Relaxed point defects in Hf3ZrO8 (P-1)

Each is one defect in a periodic cell, named by the atoms that it adds and removes. Nearby atoms may have rearranged, and its site needn't be the most stable one. Unless it was free, the lattice is the bulk crystal's, which may come from another functional.

One interstitial F atom (FHf48O128Zr16, charge -1), relaxed in r2SCAN:
193
Lattice="-8.469 10.4936 0.0014 -10.2303 0.0445 10.3886 10.2664 -0.026 10.3815" pbc="T T T"
O -4.006 5.107 1.325
O -8.254 10.354 1.332
O -1.635 3.401 1.702
O -5.873 8.565 1.685
Hf -0.891 1.521 2.374
Hf -5.125 6.735 2.375
Zr -3.339 3.703 2.82
Zr -7.568 8.951 2.81
O -2.595 1.804 3.493
O -6.833 7.036 3.484
O -0.231 0.131 3.865
O -4.934 2.723 3.947
O 0.245 2.738 3.904
O -4.468 5.348 3.863
O -9.158 7.99 3.928
O -4.04 7.951 3.934
O -7.27 4.442 4.322
O -2.133 4.431 4.316
O -11.51 9.698 4.32
O -6.365 9.697 4.295
Hf -3.791 1.091 4.978
Hf 1.355 1.101 4.952
Hf -8.019 6.341 4.975
Hf -2.89 6.318 4.971
Hf -0.409 4.141 5.389
Hf -5.556 4.151 5.414
Hf -9.792 9.413 5.402
Hf -4.657 9.392 5.397
O 3.062 0.799 6.048
O -6.291 6.049 6.039
O -1.174 6.036 6.049
O -2.076 0.803 6.064
O 0.718 2.506 6.432
O -3.522 7.746 6.439
O -8.655 7.782 6.424
O -4.414 2.514 6.457
O -9.084 5.138 6.524
O -3.974 5.112 6.508
O 1.13 5.104 6.547
O -3.089 10.344 6.521
O -13.338 10.38 6.53
O -8.21 10.382 6.507
O -6.742 3.448 6.908
O -1.613 3.442 6.896
O -10.978 8.706 6.905
O -5.839 8.708 6.896
O -0.736 8.665 6.909
O 3.536 3.424 6.958
Zr -5.998 1.546 7.588
Zr -0.879 1.539 7.56
Zr 4.248 1.498 7.574
Zr -10.224 6.793 7.569
Zr -5.114 6.766 7.564
Zr -0.001 6.75 7.579
Hf -8.447 3.748 8.02
Hf -3.332 3.727 8.021
Hf 1.799 3.697 8.015
Hf -2.446 8.941 8.016
Hf -12.68 8.984 8.016
Hf -7.558 8.988 7.984
O -6.896 7.088 8.545
O -2.603 1.84 8.676
O 2.517 1.798 8.674
O -7.703 1.866 8.717
O -11.941 7.107 8.689
O -1.718 7.064 8.677
O -4.43 5.352 9.027
O -5.339 0.128 9.071
O -0.215 0.127 9.055
O 4.906 0.081 9.064
O 0.231 2.748 9.133
O 5.359 2.711 9.139
O -10.007 2.792 9.133
O 0.682 5.342 9.071
O -9.581 5.386 9.052
O -14.24 8.001 9.124
O -9.13 8.035 9.129
O -4.018 7.985 9.131
O 1.12 7.975 9.133
O -4.894 2.783 9.174
O -2.118 4.446 9.489
O 2.987 4.412 9.508
O -12.369 4.475 9.503
O -7.246 4.53 9.452
O -16.604 9.71 9.478
O -11.489 9.728 9.497
O -6.386 9.665 9.514
O -1.242 9.671 9.495
Hf -7.994 6.402 10.126
Hf -8.87 1.114 10.2
Hf -3.781 1.12 10.175
Hf 1.345 1.077 10.174
Hf 6.469 1.053 10.173
Hf -13.116 6.347 10.172
Hf -2.91 6.322 10.182
Hf 2.24 6.305 10.173
Hf -0.434 4.146 10.603
Hf 4.697 4.108 10.6
Hf -10.655 4.173 10.611
Hf -14.913 9.364 10.601
Hf -9.788 9.421 10.602
Hf -4.681 9.353 10.621
Hf 0.46 9.368 10.603
Hf -5.627 4.195 10.66
O -6.181 6.269 10.997
O -2.08 0.812 11.278
O 3.047 0.764 11.274
O 8.169 0.754 11.28
O -1.175 6.032 11.266
O 3.939 5.979 11.279
O -11.412 6.054 11.283
O -7.262 0.608 11.356
O 5.813 2.449 11.643
O -9.606 2.503 11.635
O 0.691 2.48 11.637
O -13.783 7.739 11.639
O -3.551 7.721 11.648
O 1.581 7.703 11.633
O -8.661 7.759 11.634
O -4.461 2.509 11.682
O -6.99 3.045 11.676
O -3.932 5.133 11.684
O 1.136 5.109 11.715
O -9.065 5.154 11.69
O -3.111 10.348 11.71
O -13.344 10.376 11.692
O -8.235 10.387 11.717
O -1.605 3.413 12.102
O 3.519 3.374 12.094
O -0.719 8.631 12.09
O -10.96 8.674 12.089
O -5.834 8.665 12.148
Hf -6.008 1.483 12.694
Hf -0.88 1.536 12.765
Hf 4.245 1.493 12.757
F -6.14 4.81 12.803
Hf -5.167 6.71 12.763
Hf -10.211 6.787 12.759
Hf 0.012 6.752 12.754
Zr -8.322 3.734 13.157
Zr -3.338 3.741 13.215
Zr 1.799 3.699 13.202
Zr -2.453 8.934 13.199
Zr -12.674 8.974 13.206
Zr -7.563 8.976 13.217
O -7.653 1.848 13.865
O -2.586 1.818 13.871
O 2.542 1.783 13.868
O -1.68 7.042 13.873
O -11.934 7.071 13.859
O -6.846 7.061 13.885
O -5.336 0.129 14.236
O -9.572 5.409 14.234
O 0.674 5.359 14.249
O -0.224 0.136 14.256
O 4.896 0.103 14.251
O -4.929 2.747 14.329
O 0.219 2.726 14.329
O -4.374 5.392 14.318
O -9.16 8.003 14.331
O -4.027 7.969 14.332
O -2.098 4.437 14.711
O -11.486 9.708 14.71
O -6.372 9.69 14.73
O -7.361 4.382 14.874
Hf -3.774 1.109 15.355
Hf 1.359 1.086 15.369
Hf -8.017 6.34 15.384
Hf -2.86 6.341 15.372
Hf -0.407 4.146 15.804
Hf -5.544 4.161 15.804
Hf -9.779 9.416 15.805
Hf -4.652 9.387 15.801
O -6.278 6.06 16.442
O -2.056 0.815 16.452
O 3.071 0.791 16.466
O -1.146 6.032 16.464
O -4.393 2.524 16.834
O 0.734 2.507 16.837
O -8.638 7.77 16.839
O -3.5 7.757 16.838
O -3.954 5.123 16.936
O -8.199 10.372 16.92
O -1.596 3.441 17.302
O -5.838 8.676 17.291
Zr -0.855 1.531 17.965
Zr -5.088 6.766 17.956
Hf -3.306 3.72 18.404
Hf -7.544 8.967 18.399
O -2.578 1.837 19.071
O -6.814 7.077 19.066
O -0.175 0.131 19.464
O -4.426 5.354 19.46

One interstitial F atom (FHf48O128Zr16, charge +1), loosely relaxed in r2SCAN:
193
Lattice="-8.469 10.4936 0.0014 -10.2303 0.0445 10.3886 10.2664 -0.026 10.3815" pbc="T T T"
O -3.977 5.135 1.319
O -8.254 10.38 1.334
O -1.612 3.4 1.709
O -5.848 8.622 1.758
Hf -5.003 6.74 2.316
Hf -0.882 1.528 2.375
Zr -7.645 8.913 2.73
Zr -3.33 3.705 2.823
O -6.955 6.826 3.257
O -2.576 1.807 3.492
O -0.127 0.094 3.877
O -4.913 2.736 3.941
O 0.188 2.74 3.95
O -4.481 5.389 3.853
O -9.217 7.969 3.905
O -3.997 7.988 3.92
F -6.157 9.976 4.088
O -2.146 4.452 4.32
O -11.49 9.708 4.31
O -7.281 4.424 4.355
O -6.7 7.767 4.373
Hf -3.781 1.096 4.978
Hf 1.321 1.191 5.004
Hf -2.883 6.336 4.967
Hf -8.065 6.293 5.066
Hf -5.561 4.138 5.434
Hf -0.437 4.176 5.416
Hf -9.79 9.402 5.408
Hf -4.579 9.382 5.431
O -2.052 0.806 6.053
O 3.035 0.753 6.064
O -1.18 6.054 6.063
O -6.353 5.95 6.161
O -3.52 7.762 6.436
O -4.407 2.52 6.45
O 0.712 2.537 6.452
O -9.114 5.138 6.537
O -3.972 5.127 6.511
O 1.145 5.123 6.526
O -8.683 7.774 6.461
O -3.09 10.337 6.516
O -13.331 10.39 6.529
O -8.18 10.377 6.494
O -5.877 8.674 6.822
O -6.752 3.416 6.913
O -1.618 3.448 6.904
O 3.494 3.421 6.889
O -10.985 8.719 6.905
O -0.723 8.678 6.909
Zr -5.998 1.538 7.575
Zr -0.888 1.535 7.575
Zr 4.234 1.517 7.563
Zr -10.249 6.801 7.582
Zr -5.116 6.767 7.565
Zr 0.022 6.771 7.574
Hf -8.447 3.733 8.026
Hf -3.326 3.729 8.011
Hf 1.801 3.725 8.017
Hf -12.69 9.001 8.017
Hf -7.556 8.982 8.002
Hf -2.425 8.952 8.022
O -2.598 1.843 8.674
O 2.527 1.843 8.675
O -7.715 1.856 8.701
O -11.958 7.12 8.675
O -6.819 7.117 8.679
O -1.703 7.079 8.679
O -0.206 0.125 9.045
O 4.918 0.108 9.048
O -5.343 0.135 9.079
O 5.349 2.734 9.132
O -10.012 2.789 9.146
O -4.888 2.769 9.136
O 0.232 2.761 9.128
O -9.566 5.39 9.064
O -4.442 5.367 9.052
O 0.689 5.356 9.065
O -14.254 8.038 9.143
O -9.122 8.026 9.13
O -4.005 8.005 9.121
O 1.122 7.983 9.139
O 3.004 4.444 9.498
O -12.368 4.493 9.492
O -7.246 4.483 9.487
O -2.128 4.454 9.493
O -16.619 9.731 9.529
O -11.489 9.724 9.499
O -6.352 9.717 9.469
O -1.244 9.693 9.497
Hf -8.893 1.132 10.184
Hf -3.772 1.113 10.179
Hf 1.353 1.1 10.168
Hf 6.47 1.083 10.17
Hf -2.885 6.339 10.17
Hf 2.249 6.317 10.166
Hf -13.11 6.372 10.152
Hf -8 6.367 10.167
Hf 4.702 4.127 10.597
Hf -10.668 4.193 10.602
Hf -5.547 4.174 10.595
Hf -0.426 4.157 10.601
Hf -14.911 9.44 10.615
Hf -9.778 9.424 10.592
Hf -4.661 9.402 10.593
Hf 0.445 9.39 10.586
O -7.21 0.811 11.318
O -2.066 0.813 11.272
O 3.059 0.796 11.262
O 8.18 0.779 11.275
O -1.182 6.034 11.267
O 3.972 6.022 11.275
O -11.421 6.074 11.272
O -6.299 6.06 11.268
O -4.433 2.511 11.643
O 0.7 2.5 11.634
O 5.823 2.48 11.637
O -3.54 7.743 11.628
O 1.593 7.742 11.633
O -13.762 7.779 11.624
O -8.656 7.764 11.632
O -9.549 2.528 11.653
O -3.987 5.145 11.704
O 1.143 5.138 11.717
O -9.108 5.171 11.704
O -13.35 10.411 11.72
O -8.217 10.396 11.701
O -3.099 10.375 11.705
O -6.727 3.444 12.085
O -1.597 3.422 12.094
O 3.527 3.404 12.096
O -0.714 8.638 12.083
O -10.944 8.688 12.09
O -5.835 8.672 12.085
Hf -0.864 1.538 12.755
Hf 4.249 1.515 12.758
Hf -5.998 1.573 12.775
Hf -10.218 6.806 12.755
Hf -5.106 6.789 12.755
Hf -0.001 6.751 12.774
Zr -3.322 3.739 13.196
Zr 1.799 3.705 13.21
Zr -8.435 3.78 13.202
Zr -12.644 9.021 13.202
Zr -7.553 8.984 13.198
Zr -2.437 8.958 13.193
O -2.575 1.823 13.859
O 2.545 1.792 13.859
O -7.684 1.922 13.912
O -1.707 7.036 13.854
O -11.929 7.085 13.856
O -6.811 7.076 13.86
O -0.218 0.136 14.245
O 4.911 0.117 14.246
O -4.456 5.391 14.245
O -5.321 0.172 14.262
O 0.212 2.725 14.328
O -4.902 2.768 14.328
O 0.652 5.343 14.259
O -9.577 5.412 14.25
O -9.141 8.006 14.328
O -4.02 7.986 14.323
O -2.138 4.446 14.714
O -7.244 4.501 14.706
O -11.473 9.724 14.717
O -6.362 9.696 14.711
Hf -3.747 1.134 15.356
Hf 1.36 1.094 15.361
Hf -2.884 6.343 15.363
Hf -7.993 6.377 15.36
Hf -0.431 4.144 15.794
Hf -5.536 4.187 15.795
Hf -9.759 9.427 15.803
Hf -4.65 9.403 15.796
O -1.165 6.047 16.447
O -2.046 0.824 16.454
O 3.073 0.795 16.451
O -6.285 6.077 16.456
O -4.402 2.53 16.836
O 0.729 2.518 16.835
O -8.623 7.792 16.84
O -3.505 7.766 16.833
O -3.961 5.134 16.911
O -8.189 10.386 16.917
O -1.608 3.448 17.295
O -5.831 8.706 17.304
Zr -0.854 1.543 17.96
Zr -5.088 6.791 17.959
Hf -3.312 3.733 18.397
Hf -7.537 8.988 18.403
O -2.579 1.856 19.069
O -6.812 7.103 19.07
O -4.421 5.375 19.45
O -0.189 0.133 19.455

One interstitial F atom (FHf48O128Zr16, atomic moments summing to 0.9 μB), relaxed in r2SCAN:
193
Lattice="-8.469 10.4936 0.0014 -10.2303 0.0445 10.3886 10.2664 -0.026 10.3815" pbc="T T T"
O -4.016 5.126 1.318
O -8.236 10.402 1.334
O -1.619 3.416 1.701
O -5.857 8.666 1.709
Hf -0.887 1.542 2.375
Hf -5.124 6.781 2.378
Zr -3.345 3.714 2.805
Zr -7.574 8.985 2.822
O -2.596 1.819 3.483
O -6.84 7.067 3.474
O -0.239 0.141 3.871
O -4.948 2.731 3.92
O 0.199 2.738 3.945
O -4.467 5.367 3.85
O -9.168 8.003 3.944
O -4.046 7.978 3.938
O -2.144 4.445 4.314
O -7.273 4.452 4.31
O -11.515 9.716 4.315
O -6.381 9.703 4.33
Hf -3.796 1.108 4.962
Hf 1.339 1.096 4.986
Hf -2.886 6.335 4.956
Hf -8.016 6.36 4.973
Hf -5.555 4.153 5.391
Hf -0.434 4.159 5.407
Hf -9.798 9.426 5.415
Hf -4.668 9.396 5.416
O -6.261 6.054 5.987
O -2.076 0.824 6.062
O 3.029 0.785 6.109
O -1.187 6.045 6.066
O -4.408 2.53 6.441
O -8.64 7.802 6.443
O -3.502 7.756 6.428
O 0.716 2.521 6.459
O -3.964 5.119 6.514
O 1.136 5.14 6.514
O -9.088 5.166 6.528
O -13.338 10.4 6.524
O -8.226 10.373 6.546
O -3.1 10.357 6.523
O -1.617 3.436 6.902
O 3.491 3.445 6.895
O -6.726 3.491 6.92
O -5.859 8.626 6.877
O -10.983 8.715 6.901
O -0.728 8.689 6.907
Zr -5.063 6.74 7.511
Zr -0.867 1.529 7.563
Zr 4.218 1.531 7.601
Zr -6 1.564 7.576
Zr -10.226 6.801 7.596
Zr 0.009 6.787 7.566
Hf -3.321 3.72 8.011
Hf -8.428 3.793 8.045
Hf 1.8 3.779 8.015
Hf -7.557 8.902 7.998
Hf -12.678 9.001 8.017
Hf -2.431 8.981 8.013
O -6.967 6.863 8.389
O -2.576 1.847 8.685
O -7.708 1.893 8.691
O -11.963 7.116 8.678
O -1.711 7.089 8.679
O 2.574 2.03 8.784
F -6.034 10.176 8.906
O -5.325 0.149 9.064
O -0.081 0.106 9.099
O 4.948 0.11 9.061
O -10.003 2.815 9.14
O -4.873 2.771 9.141
O 0.209 2.796 9.128
O 5.361 2.753 9.141
O -9.549 5.411 9.082
O -4.45 5.373 9.055
O 0.675 5.387 9.066
O -14.248 8.05 9.144
O -9.189 8.033 9.104
O -4.012 8.003 9.086
O 1.124 8.009 9.136
O -12.368 4.507 9.502
O -7.242 4.485 9.545
O -2.134 4.469 9.49
O 3.012 4.528 9.472
O -11.468 9.736 9.494
O -1.224 9.691 9.494
O -16.606 9.765 9.503
O -6.713 8.238 9.948
Hf -3.766 1.112 10.178
Hf 6.472 1.073 10.17
Hf -8.889 1.152 10.179
Hf 1.318 1.231 10.172
Hf -2.893 6.346 10.161
Hf -13.13 6.384 10.177
Hf -7.924 6.444 10.209
Hf 2.245 6.361 10.174
Hf 4.688 4.147 10.59
Hf -10.653 4.219 10.603
Hf -5.545 4.16 10.623
Hf -0.444 4.193 10.607
Hf -4.745 9.314 10.565
Hf -14.908 9.445 10.607
Hf -9.767 9.418 10.608
Hf 0.467 9.4 10.606
O 2.986 0.7 11.211
O -7.191 0.833 11.288
O -2.049 0.818 11.27
O 8.169 0.772 11.29
O -6.289 6.016 11.349
O 3.936 6.024 11.294
O -11.431 6.085 11.286
O -1.19 6.057 11.271
O -9.546 2.549 11.647
O -4.425 2.508 11.649
O 0.678 2.532 11.63
O 5.795 2.451 11.642
O -3.581 7.738 11.599
O 1.579 7.747 11.645
O -13.792 7.778 11.646
O -3.97 5.139 11.716
O 1.13 5.149 11.712
O -9.098 5.192 11.722
O -8.7 7.783 11.679
O -3.161 10.334 11.681
O -13.343 10.412 11.716
O -8.198 10.412 11.713
O 3.48 3.355 12.033
O -6.721 3.426 12.111
O -1.603 3.43 12.1
O -10.971 8.703 12.094
O -0.725 8.656 12.089
O -5.776 8.722 12.219
Hf 4.213 1.478 12.713
Hf -0.883 1.546 12.772
Hf -5.998 1.556 12.773
Hf -10.23 6.81 12.765
Hf -5.102 6.784 12.801
Hf 0.014 6.783 12.764
Zr -3.322 3.739 13.214
Zr 1.799 3.727 13.198
Zr -8.442 3.768 13.208
Zr -12.682 9.007 13.209
Zr -7.561 9.001 13.222
Zr -2.449 8.972 13.19
O 2.521 1.787 13.831
O -7.701 1.849 13.89
O -2.584 1.821 13.87
O -11.94 7.099 13.868
O -6.82 7.083 13.879
O -1.703 7.053 13.853
O 4.891 0.123 14.229
O 0.672 5.38 14.249
O -5.351 0.161 14.26
O -0.227 0.154 14.254
O -4.907 2.76 14.343
O 0.217 2.753 14.321
O -9.581 5.415 14.257
O -4.45 5.391 14.263
O -9.151 8.016 14.345
O -4.011 7.988 14.339
O -7.248 4.491 14.71
O -2.122 4.459 14.715
O -11.49 9.728 14.72
O -6.384 9.709 14.749
Hf -3.775 1.122 15.38
Hf 1.357 1.116 15.37
Hf -8.004 6.379 15.369
Hf -2.867 6.351 15.374
Hf -5.54 4.187 15.809
Hf -0.406 4.173 15.807
Hf -9.772 9.443 15.806
Hf -4.65 9.418 15.802
O 3.08 0.833 16.442
O -1.154 6.061 16.449
O -2.056 0.838 16.46
O -6.29 6.083 16.462
O 0.738 2.545 16.835
O -8.625 7.807 16.843
O -3.505 7.775 16.839
O -4.416 2.535 16.857
O -3.959 5.142 16.914
O -8.194 10.409 16.916
O -1.601 3.468 17.296
O -5.828 8.723 17.302
Zr -0.851 1.566 17.963
Zr -5.09 6.805 17.962
Hf -3.306 3.748 18.409
Hf -7.539 9.011 18.404
O -2.573 1.869 19.077
O -6.803 7.143 19.079
O -4.425 5.391 19.45
O -0.186 0.156 19.456
